Relaxed structures from a DFT study of these cases:
- Mg on In's site with added H near the interface of amorphous HfO2 on amorphous In2O3
- Mg on In's site near the interface of amorphous HfO2 on amorphous In2O3

They can include metastable forms and reference structures, such as a clean host or a free molecule. Learned potentials proposed many of the starting structures, and made any amorphous part.

A periodic cell (Hf40In51MgO158, net moment 1 μB), relaxed in HSE06:
250
Lattice="11 0 0 0 11 0 0 0 26.2338" pbc="T T T"
O 10.899 9.529 0.044
Hf 5.446 5.639 0.241
Hf 7.722 8.197 0.241
O 9.515 7.227 0.324
O 5.823 9.556 0.256
O 10.96 4.561 0.369
O 3.764 6.591 0.547
In 9.826 0.265 0.632
O 1.058 0.883 0.571
O 7.731 0.902 0.73
In 1.716 5.722 0.732
O 2.69 3.726 0.99
O 2.779 9.743 1.14
In 5.722 0.442 1.371
In 0.734 2.924 1.407
In 4.322 8.398 1.449
O 3.774 1.353 1.587
O 6.4 7.298 1.599
O 8.681 9.412 1.677
O 9.899 1.985 1.912
In 10.732 8.403 1.946
In 7.947 2.923 1.985
O 5.516 4.77 2.037
O 1.485 7.286 2.182
In 2.128 0.216 2.471
O 6.092 2.153 2.578
In 4.183 3.212 2.633
O 0.938 4.743 2.823
O 8.199 4.762 3.107
O 0.275 10.175 3.118
O 5.682 10.3 3.198
O 1.324 1.989 3.305
In 6.422 6.106 3.391
O 4.288 7.675 3.448
In 7.533 9.34 3.357
In 10.154 5.392 3.607
O 10.024 7.468 3.728
In 2.422 6.591 3.863
In 10.258 1.519 3.97
O 8.235 2.092 4.024
O 3.438 4.696 4.123
O 7.227 7.684 4.442
In 6.33 1.098 4.497
O 2.737 10.613 4.495
O 4.254 2.242 4.553
In 1.579 3.674 4.609
O 10.417 3.508 4.804
In 4.345 9.207 4.935
O 7.999 10.591 4.888
In 0.893 9.667 5.095
In 8.13 3.796 5.255
O 6.314 5.224 5.346
O 2.332 8.097 5.41
O 1.203 5.639 5.533
In 8.995 7.563 5.619
O 10.75 0.501 5.688
O 9.186 5.535 5.683
In 4.743 3.891 5.776
O 5.16 0.039 5.996
In 3.228 1.017 6.051
O 6.634 2.614 6.095
O 1.806 2.613 6.408
O 10.446 8.896 6.451
In 9.066 10.552 6.63
O 4.878 8.278 6.702
In 10.709 4.814 6.942
In 2.469 6.67 7.019
In 5.992 6.526 7.09
O 4.151 5.398 7.166
O 7.721 7.936 7.218
O 4.235 2.49 7.394
In 0.37 1.54 7.546
O 9.761 2.996 7.522
O 1.951 10.937 7.513
In 6.013 1.408 7.671
O 7.499 10.912 7.93
O 1.507 4.935 8.126
In 5.997 9.351 8.178
O 10.139 6.365 8.264
O 10.222 10.988 8.418
In 2.885 3.526 8.526
O 7.361 5.043 8.536
In 0.379 9.158 8.599
O 1.705 7.597 8.669
O 4.739 0.01 8.828
In 8.334 7.011 9.037
O 6.014 7.431 9.082
In 8.672 3.381 9.302
O 1.523 2.076 9.4
In 2.716 0.243 9.501
O 6.626 2.358 9.473
In 0.629 5.935 9.735
O 9.623 8.752 9.725
In 5.995 4.482 9.992
In 8.723 10.731 9.979
O 4.029 4.104 10.116
O 10.319 4.319 10.111
O 6.759 9.879 10.283
O 1.498 9.834 10.387
O 9.298 1.74 10.646
In 5.712 0.692 10.661
Mg 6.085 7.92 10.992
In 0.319 2.814 11.118
O 7.988 7.133 11.124
O 3.738 0.848 11.235
O 7.602 4.176 11.358
O 1.594 4.653 11.481
O 0.506 7.076 11.479
O 5.591 5.949 11.568
In 9.693 8.186 11.813
O 3.743 7.247 11.864
In 1.987 8.531 11.902
In 3.578 5.104 11.951
O 8.953 10.168 12.094
O 6.749 1.013 12.38
In 8.231 2.507 12.431
In 7.677 5.779 12.708
O 1.076 1.649 12.763
O 5.956 8.66 12.803
In 3.174 1.866 12.906
O 10.158 3.62 12.879
O 4.435 3.447 13.046
In 0.2 5.442 12.995
O 0.193 8.968 13.306
O 9.463 6.723 13.393
In 7.148 10.207 13.354
O 3.145 9.033 13.557
In 10.257 10.772 13.63
O 9.247 1.53 14.038
Hf 4.644 7.697 14.037
O 3.882 5.738 14.082
O 7.179 3.411 14.197
O 1.435 4.067 14.267
O 6.443 6.015 14.335
O 3.75 0.852 14.596
Hf 0.141 2.62 14.569
O 8.797 9.375 14.713
Hf 5.296 4.166 14.774
O 0.717 6.444 14.812
In 2.286 10.343 14.88
O 0.551 0.518 15.141
O 6.92 0.319 15.194
Hf 10.411 7.948 15.201
O 5.913 8.327 15.421
Hf 2.387 5.49 15.544
Hf 7.944 2.195 15.657
O 9.668 3.584 15.687
O 1.116 8.88 15.797
O 3.538 3.776 15.913
O 9.013 6.481 16.14
O 3.305 7.225 16.104
Hf 4.903 0.597 16.307
O 5.886 2.58 16.287
Hf 6.962 6.887 16.301
O 3.654 9.954 16.49
O 9.214 0.796 16.629
O 0.942 2.459 16.575
O 5.689 5.308 16.59
Hf 8.124 10.079 16.591
O 9.872 9.003 16.993
Hf 9.321 4.771 17.265
Hf 2.397 8.532 17.326
O 1.816 5.069 17.424
Hf 0.138 0.839 17.453
O 8.017 3.239 17.5
O 7.312 8.426 17.555
O 6.33 10.867 17.553
O 3.646 1.249 17.721
Hf 2.581 3.117 17.672
Hf 6.229 4.026 17.992
O 0.767 7.431 18.131
O 1.28 10.302 18.103
O 7.569 5.664 18.219
O 4.39 3.552 18.557
O 10.596 4.489 18.737
O 8.549 10.222 18.843
O 10.057 1.574 19.046
O 1.473 1.68 18.96
Hf 10.244 8.643 18.99
Hf 6.559 9.666 19.132
O 3.166 8.999 19.241
Hf 1.249 5.823 19.348
Hf 2.895 0.118 19.396
O 5.811 7.869 19.525
O 2.118 3.879 19.659
O 3.182 6.239 19.652
O 9.042 7.302 19.832
O 4.948 10.718 19.913
Hf 0.212 2.965 20.124
O 6.159 4.479 20.088
Hf 7.151 6.424 20.212
Hf 8.95 0.567 20.438
O 10.536 10.01 20.434
Hf 4.096 3.693 20.527
O 7.216 1.802 20.606
O 0.469 7.547 20.617
Hf 4.016 7.662 20.598
O 3.675 1.713 20.78
O 7.193 10.257 21.053
O 0.285 4.972 21.151
O 9.591 2.487 21.337
O 8.446 5.174 21.286
O 1.994 10.735 21.251
Hf 5.623 0.791 21.511
O 5.486 6.616 21.588
Hf 7.458 3.507 21.82
Hf 9.896 6.591 21.85
Hf 0.887 9.135 21.856
O 1.098 2.498 21.978
O 3.214 4.731 21.982
O 7.831 7.608 21.997
O 5.385 2.874 22.131
O 2.779 8.045 22.144
O 9.271 0.165 22.408
O 10.021 8.555 22.7
O 4.282 10.966 22.744
Hf 2.507 1.108 22.811
Hf 8.036 9.581 22.905
Hf 1.326 4.492 22.987
O 6.494 4.776 23.226
O 0.634 6.489 23.189
Hf 10.25 1.793 23.269
Hf 6.546 6.796 23.407
O 6.796 0.31 23.539
O 8.229 2.777 23.497
Hf 4.455 4.417 23.615
O 6.161 8.832 23.64
O 0.835 0.571 23.759
O 3.024 2.842 23.817
O 9.199 6.296 23.911
O 1.161 9.014 23.926
O 10.77 3.668 23.962
O 4.639 6.422 24.14
Hf 2.633 7.309 24.126
O 2.524 5.24 24.445
Hf 5.043 10.327 24.548
Hf 10.463 7.883 24.742
O 8.575 9.038 24.822
O 3.15 0.478 24.869
O 9.401 1.139 25.022
O 3.522 8.957 24.959
Hf 7.462 1.766 25.085
In 9.413 4.709 25.263
O 4.961 3.935 25.526
O 6.933 6.589 25.45
O 5.495 1.182 25.563
Hf 1.797 10.166 25.588
O 1.225 7.278 25.651
In 3.557 2.294 25.874
O 7.903 3.571 26.158

A periodic cell (Hf40In51MgO158, net moment 1 μB), relaxed in HSE06:
250
Lattice="11 0 0 0 11 0 0 0 26.2338" pbc="T T T"
O 10.868 9.506 0.025
Hf 7.71 8.126 0.242
Hf 5.526 5.537 0.334
O 9.511 7.185 0.309
O 5.78 9.48 0.293
O 10.976 4.544 0.388
O 3.83 6.481 0.54
O 1.032 0.868 0.576
In 1.764 5.684 0.596
In 9.824 0.241 0.651
O 7.729 0.85 0.745
O 2.698 3.683 0.996
O 2.733 9.725 1.107
In 5.717 0.369 1.399
In 0.741 2.908 1.412
In 4.23 8.332 1.388
O 3.773 1.306 1.614
O 6.458 7.169 1.622
O 8.626 9.342 1.7
O 9.879 1.98 1.93
In 10.706 8.343 1.909
In 7.929 2.895 2.027
O 5.568 4.641 2.108
O 1.475 7.24 2.071
In 2.091 0.184 2.453
O 6.114 2.05 2.624
In 4.2 3.107 2.69
O 0.976 4.758 2.883
O 8.29 4.783 2.906
O 0.205 10.176 3.058
O 1.327 1.979 3.296
O 5.618 10.262 3.266
In 6.576 5.942 3.419
O 4.176 7.638 3.379
In 7.448 9.265 3.36
In 10.139 5.364 3.594
In 2.347 6.505 3.78
O 10.06 7.468 3.763
In 10.256 1.532 3.964
O 8.231 2.133 4.131
O 3.487 4.554 4.151
O 7.186 7.605 4.447
O 2.637 10.629 4.525
In 6.33 1.03 4.575
In 1.588 3.646 4.629
O 4.359 2.064 4.654
O 10.449 3.49 4.848
In 4.182 9.12 4.869
O 7.879 10.534 4.93
In 0.752 9.632 5.023
O 2.205 8.105 5.282
O 6.405 5.049 5.403
O 1.304 5.634 5.539
In 8.266 3.632 5.601
O 9.193 5.527 5.622
In 8.943 7.552 5.64
O 10.668 0.519 5.698
In 4.78 3.777 5.814
In 3.19 0.93 6.144
O 5.035 10.724 6.197
O 6.672 2.423 6.26
O 1.816 2.594 6.412
O 10.317 8.954 6.45
O 4.586 7.97 6.659
In 8.947 10.592 6.671
In 10.765 4.98 6.908
In 2.616 6.783 6.964
In 5.999 6.408 7.14
O 7.546 7.915 7.147
O 4.163 5.27 7.21
In 0.315 1.655 7.516
O 4.192 2.408 7.461
O 9.636 3.206 7.49
O 1.859 10.966 7.633
In 5.983 1.427 7.922
In 5.649 9.408 7.921
O 1.521 5.064 8.116
O 7.377 10.814 8.073
O 9.937 6.397 8.258
O 10.107 0.186 8.376
In 2.935 3.67 8.54
O 1.597 7.748 8.473
O 7.244 5.224 8.599
In 0.394 9.402 8.553
O 4.671 0.047 9.071
In 8.188 7.304 9.085
O 5.974 7.835 9.21
O 1.473 2.218 9.349
In 8.787 3.711 9.398
In 2.633 0.415 9.637
In 0.575 6.197 9.577
O 6.544 2.45 9.651
O 9.597 8.925 9.656
In 8.705 10.93 10.005
O 4.04 4.234 10.139
In 6.031 4.525 10.16
O 10.511 4.49 10.177
O 1.393 9.975 10.42
O 9.354 1.916 10.614
O 6.772 10.403 10.827
In 5.456 1.069 10.904
In 0.394 2.887 11.134
O 7.957 7.383 11.167
Mg 5.538 7.807 11.179
O 7.841 4.285 11.308
O 3.541 7.363 11.262
O 3.504 1.253 11.386
O 0.5 7.107 11.407
O 5.742 5.895 11.699
O 1.763 4.514 11.766
In 9.743 8.276 11.77
In 2.025 8.575 11.833
In 3.674 5.393 11.955
O 9.056 10.271 12.054
O 6.83 1.065 12.427
In 8.334 2.619 12.445
In 7.649 5.966 12.675
O 0.902 1.554 12.773
O 10.238 3.668 12.934
In 0.221 5.489 12.892
In 2.934 2.357 13.129
O 4.495 3.669 13.102
O 5.806 8.641 13.055
In 7.217 10.127 13.247
O 0.227 9.024 13.259
O 9.53 6.797 13.368
In 10.467 10.947 13.385
O 3.117 9.098 13.519
O 9.255 1.533 14.024
O 7.165 3.335 14.141
O 4.016 6.065 14.155
O 1.627 3.829 14.335
O 3.632 1.034 14.604
Hf 0.097 2.622 14.638
O 6.798 5.915 14.554
Hf 4.534 8.091 14.625
O 0.805 6.387 14.7
O 8.776 9.279 14.654
Hf 5.43 4.281 14.783
In 2.255 10.433 14.807
O 6.89 0.301 15.121
Hf 10.463 7.978 15.097
O 0.506 0.521 15.169
Hf 2.463 5.491 15.516
Hf 7.934 2.158 15.633
O 9.64 3.592 15.672
O 6.205 8.377 15.733
O 1.202 8.82 15.695
O 3.635 3.854 15.942
O 3.878 9.744 16.04
Hf 4.92 0.601 16.178
O 5.91 2.57 16.271
O 9.237 6.494 16.257
O 3.348 7.19 16.291
Hf 7.16 6.803 16.414
Hf 8.086 10.024 16.475
O 9.139 0.779 16.596
O 0.867 2.435 16.645
O 5.726 5.335 16.682
O 10.03 9.29 16.895
Hf 9.378 4.709 17.3
Hf 0.093 0.743 17.414
O 1.771 5.046 17.365
Hf 2.285 8.516 17.356
O 8.026 3.201 17.497
O 6.257 10.685 17.46
O 3.658 1.142 17.619
Hf 2.58 3.107 17.637
O 7.791 8.341 17.737
O 1.52 10.393 17.879
Hf 6.234 3.969 17.994
O 0.687 7.469 18.123
O 7.646 5.595 18.244
O 4.404 3.408 18.565
O 10.619 4.438 18.779
Hf 9.938 8.585 18.821
O 8.493 10.328 18.825
O 10.086 1.531 19.046
O 1.508 1.648 18.965
Hf 6.575 9.651 19.112
O 3.189 9.025 19.179
Hf 2.928 0.132 19.371
Hf 1.218 5.808 19.353
O 5.836 7.825 19.399
O 2.136 3.873 19.625
O 3.148 6.259 19.585
O 9.034 7.182 19.908
O 4.976 10.703 19.91
Hf 0.247 2.906 20.127
O 6.133 4.445 20.082
Hf 7.137 6.377 20.222
O 10.514 9.876 20.247
Hf 8.952 0.56 20.433
Hf 4.097 3.639 20.527
Hf 4.02 7.663 20.515
O 7.22 1.768 20.618
O 0.479 7.403 20.629
O 3.675 1.672 20.795
O 7.193 10.213 21.058
O 0.29 4.884 21.173
O 1.941 10.714 21.22
O 9.608 2.434 21.345
O 8.428 5.108 21.297
Hf 5.636 0.745 21.535
O 5.469 6.634 21.517
Hf 0.845 9.066 21.736
Hf 7.439 3.467 21.843
Hf 9.902 6.506 21.84
O 1.107 2.442 21.989
O 3.204 4.688 21.98
O 7.796 7.554 22.02
O 2.771 8.045 22.05
O 5.38 2.827 22.146
O 9.334 0.078 22.379
O 10.006 8.487 22.646
O 4.269 10.915 22.743
Hf 2.494 1.052 22.809
Hf 8.039 9.526 22.89
Hf 1.327 4.426 23.001
O 6.451 4.767 23.202
O 0.67 6.44 23.172
Hf 10.245 1.744 23.281
Hf 6.457 6.792 23.387
O 6.789 0.288 23.529
O 8.223 2.74 23.51
Hf 4.431 4.384 23.628
O 6.144 8.82 23.643
O 0.841 0.566 23.825
O 3.01 2.803 23.82
O 1.132 9.006 23.837
O 9.257 6.237 23.927
O 10.771 3.611 23.986
O 4.547 6.423 23.995
Hf 2.596 7.291 24.021
O 2.497 5.206 24.487
Hf 5.019 10.292 24.554
Hf 10.454 7.849 24.702
O 8.562 8.976 24.805
O 3.152 0.442 24.879
O 3.487 8.919 24.924
O 9.379 1.085 25.023
Hf 7.452 1.726 25.102
In 9.415 4.664 25.287
O 6.878 6.554 25.42
O 4.97 3.901 25.531
Hf 1.754 10.129 25.531
O 5.493 1.125 25.592
O 1.238 7.307 25.601
In 3.554 2.253 25.886
O 7.879 3.537 26.167

A periodic cell (Hf40In51MgO158, charge -1), relaxed in HSE06:
250
Lattice="11 0 0 0 11 0 0 0 26.2338" pbc="T T T"
O 10.897 9.53 0.053
Hf 7.718 8.192 0.244
O 5.828 9.54 0.249
Hf 5.462 5.633 0.285
O 9.514 7.213 0.304
O 10.99 4.564 0.374
In 9.835 0.27 0.621
O 1.066 0.883 0.571
O 3.787 6.59 0.58
O 7.748 0.882 0.718
In 1.733 5.74 0.734
O 2.711 3.729 0.992
O 2.793 9.743 1.134
In 5.743 0.433 1.368
In 0.757 2.93 1.414
In 4.341 8.404 1.491
O 3.792 1.35 1.59
O 6.424 7.287 1.638
O 8.676 9.378 1.693
O 9.906 1.987 1.903
In 7.966 2.941 2.012
In 10.716 8.4 1.965
O 5.556 4.74 2.061
O 1.478 7.305 2.181
In 2.139 0.208 2.47
O 6.125 2.129 2.584
In 4.201 3.197 2.644
O 0.986 4.767 2.835
O 8.297 4.828 2.904
O 0.259 10.193 3.12
O 5.676 10.273 3.164
O 1.351 1.991 3.291
In 6.581 5.999 3.405
In 7.496 9.282 3.356
O 4.234 7.703 3.467
In 10.167 5.355 3.615
O 10.035 7.447 3.749
In 10.275 1.498 3.94
In 2.408 6.578 3.865
O 8.259 2.143 4.073
O 3.471 4.671 4.128
In 6.346 1.073 4.499
O 7.225 7.639 4.471
O 2.716 10.611 4.488
O 4.287 2.207 4.554
In 1.607 3.673 4.619
O 10.466 3.48 4.768
O 7.992 10.583 4.846
In 4.306 9.176 4.978
In 0.88 9.671 5.106
O 6.418 5.125 5.369
O 2.31 8.106 5.42
In 8.303 3.622 5.573
O 1.254 5.636 5.552
In 9.003 7.521 5.633
O 10.724 0.498 5.677
O 9.238 5.492 5.69
In 4.8 3.847 5.77
In 3.222 0.999 6.044
O 5.136 10.973 5.973
O 6.646 2.512 6.149
O 1.794 2.6 6.409
O 10.419 8.89 6.449
In 9.037 10.538 6.61
O 4.824 8.178 6.736
In 10.781 4.865 6.998
In 2.569 6.705 7.035
O 4.187 5.341 7.146
In 6.025 6.443 7.106
O 7.707 7.867 7.226
O 4.226 2.439 7.383
O 9.651 3.033 7.392
In 0.359 1.528 7.525
O 1.929 10.913 7.476
In 5.978 1.329 7.705
O 7.464 10.831 7.907
O 1.581 4.965 8.124
In 5.969 9.265 8.216
O 10.186 6.408 8.291
O 10.191 0.001 8.383
In 2.922 3.517 8.532
O 7.38 4.999 8.532
In 0.345 9.128 8.594
O 1.74 7.619 8.666
O 4.698 10.928 8.823
In 8.346 6.979 9.049
O 5.989 7.349 9.104
In 8.678 3.331 9.316
O 1.531 2.063 9.358
In 2.682 0.217 9.482
O 6.613 2.283 9.491
O 9.59 8.761 9.713
In 0.702 5.93 9.758
O 10.443 4.21 9.91
In 8.7 10.704 9.974
O 4.054 4.135 10.1
In 6.047 4.461 10.067
O 6.748 9.823 10.263
O 1.412 9.866 10.371
O 9.319 1.678 10.631
In 5.685 0.611 10.662
Mg 6.051 7.763 11.033
In 0.368 2.824 11.116
O 7.997 7.099 11.113
O 3.718 0.87 11.198
O 7.778 4.078 11.274
O 1.623 4.686 11.471
O 0.415 7.082 11.452
O 5.715 5.82 11.643
In 9.638 8.176 11.825
In 3.657 5.202 11.93
In 1.881 8.592 11.931
O 3.458 7.281 12.036
O 8.893 10.147 12.116
O 6.709 0.941 12.381
In 8.219 2.408 12.401
In 7.669 5.688 12.66
O 1.125 1.69 12.773
O 10.194 3.631 12.839
O 5.819 8.663 12.759
In 3.218 1.894 12.884
O 4.426 3.499 13.048
In 0.215 5.478 12.987
O 0.136 8.965 13.305
O 9.448 6.709 13.41
In 7.077 10.135 13.37
O 3.072 9.302 13.535
In 10.191 10.744 13.674
O 9.261 1.536 14.026
Hf 4.397 7.832 14.002
O 7.131 3.244 14.126
O 4 5.779 14.147
O 1.437 4.117 14.279
Hf 0.14 2.657 14.537
O 6.713 5.772 14.468
O 3.759 0.969 14.641
O 8.763 9.356 14.73
Hf 5.335 4.165 14.768
O 0.751 6.486 14.802
In 2.255 10.491 14.935
O 6.905 0.296 15.202
O 0.497 0.574 15.151
Hf 10.399 7.932 15.206
O 5.873 8.224 15.306
Hf 2.426 5.502 15.524
Hf 7.944 2.198 15.65
O 9.648 3.601 15.659
O 1.075 8.958 15.784
O 3.539 3.782 15.92
O 3.235 7.329 16
O 9.055 6.511 16.191
Hf 6.93 6.864 16.244
Hf 4.911 0.644 16.317
O 5.895 2.61 16.303
O 3.672 9.99 16.476
O 9.207 0.81 16.631
O 0.936 2.505 16.576
O 5.618 5.346 16.641
Hf 8.118 10.089 16.601
O 9.859 9.018 17.007
Hf 9.32 4.789 17.254
Hf 2.358 8.588 17.292
Hf 0.125 0.889 17.447
O 1.857 5.124 17.42
O 8.011 3.265 17.485
O 7.246 8.465 17.501
O 6.34 10.932 17.583
O 3.636 1.273 17.734
Hf 2.584 3.151 17.664
Hf 6.223 4.052 17.994
O 0.769 7.466 18.128
O 1.294 10.358 18.069
O 7.572 5.671 18.228
O 4.391 3.556 18.572
O 10.611 4.514 18.724
O 8.541 10.221 18.852
O 10.039 1.604 19.044
O 1.46 1.711 18.968
Hf 10.227 8.655 18.989
Hf 6.547 9.684 19.12
O 3.147 9.023 19.22
Hf 1.253 5.851 19.34
Hf 2.887 0.144 19.391
O 5.808 7.883 19.516
O 2.115 3.909 19.659
O 3.183 6.261 19.667
O 9.024 7.322 19.835
O 4.934 10.717 19.928
Hf 0.208 2.993 20.122
O 6.15 4.495 20.101
Hf 7.141 6.436 20.207
Hf 8.943 0.583 20.436
O 10.54 10.032 20.421
Hf 4.091 3.707 20.534
O 7.21 1.815 20.61
O 0.456 7.561 20.613
Hf 4.012 7.701 20.583
O 3.669 1.727 20.786
O 7.187 10.268 21.053
O 0.277 4.99 21.152
O 9.589 2.503 21.335
O 8.441 5.187 21.284
O 1.987 10.755 21.251
Hf 5.621 0.799 21.518
O 5.475 6.646 21.581
Hf 7.447 3.523 21.82
Hf 0.88 9.154 21.85
Hf 9.888 6.604 21.85
O 1.096 2.522 21.979
O 3.205 4.741 21.993
O 7.825 7.615 22.007
O 5.379 2.883 22.139
O 2.769 8.074 22.129
O 9.269 0.176 22.402
O 10.015 8.569 22.695
O 4.276 10.979 22.749
Hf 2.503 1.123 22.813
Hf 8.031 9.592 22.904
Hf 1.318 4.506 22.99
O 6.481 4.795 23.222
O 0.642 6.509 23.182
Hf 10.246 1.813 23.263
Hf 6.518 6.814 23.401
O 6.79 0.318 23.536
O 8.218 2.777 23.488
Hf 4.445 4.43 23.626
O 6.154 8.847 23.634
O 0.829 0.591 23.751
O 3.026 2.849 23.828
O 9.215 6.303 23.914
O 1.152 9.033 23.921
O 10.759 3.687 23.966
O 4.612 6.444 24.113
Hf 2.623 7.321 24.105
O 2.513 5.25 24.455
Hf 5.039 10.333 24.551
Hf 10.461 7.894 24.74
O 8.571 9.045 24.824
O 3.146 0.483 24.875
O 3.517 8.964 24.942
O 9.407 1.151 25.014
Hf 7.469 1.777 25.089
In 9.421 4.738 25.297
O 4.967 3.952 25.534
O 6.911 6.597 25.451
O 5.501 1.186 25.567
O 1.233 7.297 25.646
Hf 1.802 10.161 25.595
In 3.567 2.296 25.881
O 7.913 3.567 26.154

A periodic cell (Hf40In51MgO158, charge -1), relaxed in HSE06:
250
Lattice="11 0 0 0 11 0 0 0 26.2338" pbc="T T T"
O 10.906 9.507 0.083
Hf 5.498 5.591 0.322
O 9.515 7.142 0.254
Hf 7.743 8.172 0.256
O 5.849 9.512 0.252
O 0.051 4.56 0.389
In 9.887 0.285 0.594
O 1.105 0.858 0.587
O 3.834 6.565 0.612
O 7.789 0.838 0.708
In 1.768 5.757 0.742
O 2.762 3.722 0.998
O 2.832 9.718 1.154
In 5.784 0.4 1.381
In 0.815 2.945 1.463
In 4.388 8.386 1.528
O 3.831 1.329 1.604
O 6.482 7.256 1.676
O 8.7 9.287 1.742
O 9.954 1.986 1.882
In 8.014 2.928 2.048
In 10.74 8.406 2.029
O 5.626 4.687 2.078
O 1.502 7.315 2.192
In 2.179 0.199 2.487
O 6.171 2.09 2.585
In 4.231 3.16 2.68
O 1.07 4.776 2.864
O 8.388 4.807 2.942
O 0.28 10.205 3.166
O 5.691 10.2 3.158
O 1.419 1.992 3.317
In 6.66 5.936 3.418
In 7.496 9.185 3.394
O 4.28 7.654 3.488
In 10.255 5.314 3.704
O 10.058 7.388 3.788
In 10.33 1.432 3.902
In 2.445 6.539 3.868
O 8.307 2.082 4.071
O 3.544 4.603 4.155
In 6.396 1.041 4.505
O 2.761 10.624 4.488
O 4.379 2.149 4.584
O 7.277 7.553 4.553
O 10.491 3.418 4.697
In 1.623 3.69 4.709
O 7.987 10.529 4.847
In 4.324 9.157 4.982
In 0.946 9.695 5.179
O 6.536 5.026 5.359
O 2.369 8.137 5.397
In 8.435 3.535 5.616
O 1.366 5.654 5.554
O 10.733 0.479 5.679
In 9.085 7.427 5.688
In 4.889 3.786 5.8
O 9.407 5.413 5.935
O 5.157 10.926 5.987
In 3.256 0.998 6.058
O 6.73 2.43 6.19
O 1.842 2.613 6.479
O 10.425 8.871 6.452
In 9.041 10.508 6.598
O 4.892 8.118 6.73
In 6.136 6.404 7
In 2.645 6.688 6.979
O 4.292 5.319 7.139
O 7.768 7.742 7.296
O 4.298 2.396 7.426
O 9.613 2.913 7.395
O 1.939 10.926 7.423
In 0.356 1.498 7.514
In 10.697 4.842 7.543
In 6 1.177 7.678
O 7.443 10.611 7.9
O 1.692 5.017 8.232
In 5.899 9.155 8.286
O 10.168 10.974 8.38
O 7.433 5.019 8.504
O 10.441 6.693 8.502
O 1.915 7.805 8.529
In 2.979 3.47 8.565
In 0.207 8.965 8.602
O 4.641 10.84 8.856
In 8.48 6.957 9.111
O 5.946 7.207 9.195
In 8.485 3.255 9.319
O 1.526 2.047 9.353
In 2.597 0.11 9.464
O 6.847 1.866 9.46
O 10.308 4.221 9.639
O 9.463 8.831 9.78
In 1.28 6.206 9.905
In 8.592 10.782 9.908
In 5.966 5.111 10.002
O 4.169 4.154 10.105
O 6.652 9.764 10.336
O 1.298 9.818 10.421
In 5.603 0.583 10.695
O 9.341 1.704 10.711
In 0.242 2.896 10.972
O 2.936 6.963 11.12
O 7.948 7.054 11.135
Mg 6.12 7.93 11.11
O 3.62 0.835 11.2
O 7.546 4.153 11.233
O 1.535 4.57 11.45
O 0.251 7.054 11.511
O 5.563 6.062 11.833
In 3.581 5.149 11.939
In 9.544 8.209 11.868
In 1.844 8.498 11.945
O 8.896 10.221 12.093
O 6.654 1.009 12.397
In 8.132 2.513 12.372
O 0.949 1.624 12.671
O 10.095 3.656 12.771
In 7.555 5.699 12.758
In 3.096 1.887 12.863
O 5.895 8.707 12.919
In 0.088 5.475 12.971
O 4.326 3.476 13.106
In 10.469 0.036 13.204
O 0.112 9.066 13.31
In 7.173 10.247 13.397
O 9.32 6.74 13.457
O 3.131 8.899 13.531
O 9.19 1.557 13.98
O 7.14 3.554 14.139
O 3.803 5.828 14.059
O 1.361 4.087 14.244
Hf 4.711 7.719 14.242
O 3.683 0.844 14.537
O 6.377 6.138 14.455
Hf 0.068 2.653 14.552
Hf 5.219 4.243 14.79
O 0.65 6.509 14.755
O 8.612 9.265 14.777
In 2.247 10.304 14.8
O 0.527 0.55 15.038
O 6.874 0.393 15.196
Hf 10.335 8.045 15.183
Hf 2.293 5.553 15.513
Hf 7.898 2.25 15.594
O 9.625 3.641 15.637
O 5.856 8.389 15.653
O 1.095 8.891 15.779
O 3.477 3.853 15.906
O 3.275 7.233 16.136
O 5.835 2.636 16.224
O 9.046 6.53 16.218
Hf 4.849 0.612 16.265
Hf 6.992 6.92 16.396
O 3.614 9.97 16.424
O 9.164 0.878 16.592
O 0.88 2.473 16.555
O 5.652 5.353 16.643
Hf 8.089 10.138 16.577
O 9.907 9.181 16.985
Hf 9.312 4.785 17.263
Hf 2.357 8.578 17.322
Hf 0.089 0.842 17.419
O 1.72 5.098 17.393
O 7.977 3.27 17.45
O 6.255 10.849 17.529
O 7.429 8.457 17.626
O 3.613 1.277 17.681
Hf 2.531 3.158 17.653
Hf 6.196 4.044 17.991
O 0.721 7.482 18.131
O 1.293 10.354 18.08
O 7.562 5.678 18.229
O 4.353 3.556 18.544
O 10.557 4.506 18.754
O 8.512 10.312 18.845
O 1.452 1.718 18.938
O 10.047 1.594 19.034
Hf 10.183 8.679 18.974
Hf 6.546 9.701 19.133
O 3.156 9.048 19.219
Hf 1.206 5.864 19.344
Hf 2.875 0.163 19.387
O 5.79 7.894 19.477
O 2.092 3.924 19.638
O 3.138 6.289 19.622
O 9.011 7.333 19.847
O 4.931 10.75 19.92
Hf 0.201 2.988 20.118
O 6.119 4.506 20.079
Hf 7.127 6.454 20.223
Hf 8.931 0.606 20.442
O 10.514 10.028 20.411
Hf 4.073 3.707 20.522
O 7.197 1.829 20.602
O 0.439 7.568 20.613
Hf 3.996 7.701 20.563
O 3.651 1.737 20.777
O 7.175 10.276 21.065
O 0.266 5 21.154
O 1.97 10.77 21.24
O 9.579 2.516 21.326
O 8.423 5.192 21.272
Hf 5.612 0.807 21.524
O 5.47 6.672 21.559
Hf 7.434 3.531 21.825
Hf 0.866 9.164 21.844
Hf 9.872 6.61 21.855
O 1.09 2.538 21.978
O 3.194 4.744 21.977
O 7.813 7.62 22.011
O 5.365 2.89 22.128
O 2.757 8.088 22.105
O 9.268 0.187 22.404
O 10.009 8.576 22.696
Hf 2.491 1.125 22.824
O 4.271 10.986 22.755
Hf 8.033 9.605 22.918
Hf 1.303 4.515 22.993
O 6.464 4.809 23.202
O 0.642 6.524 23.185
Hf 10.239 1.837 23.262
Hf 6.502 6.825 23.41
O 6.79 0.322 23.547
O 8.195 2.769 23.481
Hf 4.431 4.435 23.624
O 6.158 8.856 23.637
O 0.816 0.615 23.745
O 3.029 2.846 23.834
O 9.216 6.304 23.902
O 1.155 9.052 23.916
O 10.741 3.714 23.97
O 4.591 6.46 24.064
Hf 2.624 7.33 24.082
O 2.514 5.256 24.447
Hf 5.046 10.335 24.559
Hf 10.471 7.894 24.736
O 8.585 9.047 24.836
O 3.146 0.472 24.889
O 3.53 8.957 24.934
O 9.418 1.171 25.008
Hf 7.481 1.79 25.111
In 9.45 4.796 25.363
O 4.99 3.949 25.519
O 6.891 6.596 25.456
O 5.517 1.177 25.588
O 1.263 7.319 25.645
Hf 1.83 10.125 25.631
In 3.588 2.281 25.895
O 7.942 3.574 26.18
